Relaxed surfaces of MgBNBe (P-3m1)

Miller indices refer to the conventional cell with roughly a = 3.0 Å, c = 8.6 Å. A slab's termination, or an adsorbate's site, needn't be the most stable one. Unless it was free, the lattice is the bulk crystal's, which may come from another functional.

A (01-12) slab (10 B, 10 Be, 10 Mg and 10 N atoms), relaxed in r2SCAN:
40
Lattice="2.9969 0 0 0 10.0444 0 0 0 24.6141" pbc="T T F"
Be 1.498 4.795 7.458
Mg 1.498 7.264 7.637
B 0 9.252 7.603
N 0 5.594 7.684
Mg 0 1.642 7.99
B 1.498 9.663 8.003
N 1.498 3.279 8.149
Be 0 4.038 8.653
Be 0 6.073 9.423
B 1.498 0.488 9.702
N 1.498 6.914 9.892
Mg 0 8.551 9.904
Mg 1.498 2.867 10.313
N 0 4.561 10.335
B 0 0.903 10.373
Be 1.498 5.386 10.819
Be 1.498 7.376 11.612
B 0 1.788 11.949
N 0 8.21 12.096
Mg 1.498 9.888 12.091
Mg 0 4.18 12.523
N 1.498 5.858 12.518
B 1.498 2.236 12.665
Be 0 6.692 13.002
Be 0 8.682 13.795
B 1.498 3.121 14.241
Mg 0 1.157 14.302
N 1.498 9.507 14.279
Mg 1.498 5.517 14.71
N 0 7.154 14.722
B 0 3.536 14.912
Be 1.498 7.995 15.191
Be 1.498 10.03 15.961
N 0 0.745 16.466
Mg 1.498 2.381 16.624
B 0 4.405 16.611
N 1.498 8.474 16.93
B 1.498 4.816 17.011
Mg 0 6.804 16.977
Be 0 9.273 17.156

A (0001) slab (4 B, 4 Be, 4 Mg and 4 N atoms), relaxed in r2SCAN:
16
Lattice="2.9969 0 0 -1.4984 2.5954 0 0 0 30.2302" pbc="T T F"
Be 0 1.73 7.235
N 1.498 0.865 7.563
Mg 0 0 9.048
B 1.498 0.865 10.824
B 0 1.73 10.8
Mg 0 0 12.569
N 0 1.73 13.999
Be 1.498 0.865 14.471
Be 0 1.73 15.759
N 1.498 0.865 16.232
Mg 0 0 17.661
B 1.498 0.865 19.431
B 0 1.73 19.406
Mg 0 0 21.182
N 0 1.73 22.667
Be 1.498 0.865 22.996

A (01-11) slab (10 B, 10 Be, 10 Mg and 10 N atoms), relaxed in r2SCAN with the first 14 atoms held:
40
Lattice="2.9969 0 0 -1.4984 8.9823 0 0 0 26.512" pbc="T T F"
B 0 0.989 11.076
B 1.498 1.261 11.898
Be 1.498 6.483 12.129
Mg 0 3.178 12.223
N 1.498 4.797 12.638
N 0 7.185 12.821
Mg 1.498 8.804 13.236
Be 0 5.499 13.33
B 1.498 1.739 13.561
B 0 2.011 14.383
Be 0 7.233 14.614
Mg 1.498 3.928 14.708
N 0 5.547 15.123
N 1.498 7.935 15.306
Mg 0 1.769 7.268
Be 1.498 5.007 7.465
N 1.498 3.374 7.778
N 0 5.727 7.868
Mg 1.498 7.406 8.075
Be 0 3.988 8.434
B 1.498 0.3 8.599
B 0 0.514 9.345
Be 0 5.782 9.664
Mg 1.498 2.459 9.751
N 0 4.065 10.2
N 1.498 6.451 10.353
Mg 0 8.032 10.713
Be 1.498 4.767 10.862
Mg 1.498 0.549 15.725
Be 1.498 6.206 15.789
B 0 2.474 16.114
B 1.498 2.689 16.919
Be 1.498 7.952 17.022
Mg 0 4.673 17.364
N 1.498 6.277 17.573
N 0 8.593 17.718
Be 0 6.976 18.019
Mg 0 1.007 18.299
B 1.498 3.039 18.76
B 0 3.131 19.179

A (01-13) slab (12 B, 12 Be, 12 Mg and 12 N atoms), relaxed in r2SCAN with the first 19 atoms held:
48
Lattice="2.9969 0 0 -1.4984 11.6004 0 0 0 25.9673" pbc="T T F"
B 1.498 4.056 11.008
Mg 1.498 6.526 11.106
Be 1.498 9.097 11.112
Mg 0 2.184 11.536
Be 1.498 11.213 11.53
B 0 4.654 11.634
N 1.498 0.544 11.854
N 1.498 9.908 12.711
B 0 5.798 12.932
Mg 0 8.268 13.03
Be 0 10.839 13.036
Be 1.498 1.355 13.454
Mg 1.498 3.926 13.459
B 1.498 6.396 13.558
N 0 2.286 13.778
N 1.498 0.05 14.635
B 1.498 7.54 14.856
Be 0 0.981 14.96
Mg 1.498 10.01 14.954
B 1.498 0.782 7.289
B 0 1.182 7.509
Mg 1.498 10.342 7.731
Be 1.498 7.869 7.955
N 0 8.705 8.034
N 1.498 6.51 8.927
B 0 2.362 9.027
Mg 0 4.834 9.085
Be 0 7.35 9.266
Mg 1.498 0.469 9.639
B 1.498 2.905 9.625
Be 0 9.508 9.646
N 1.498 10.419 9.95
N 0 8.192 10.823
Be 0 3.08 15.337
Mg 0 5.651 15.342
B 0 8.101 15.484
N 1.498 3.991 15.645
N 0 1.777 16.551
Be 1.498 2.676 16.829
Mg 1.498 0.096 16.956
B 0 9.25 16.96
Be 1.498 4.821 17.187
B 1.498 9.727 17.324
Mg 1.498 7.289 17.377
N 0 5.69 17.526
N 1.498 3.536 18.438
Be 0 4.363 18.514
Mg 0 1.936 18.806
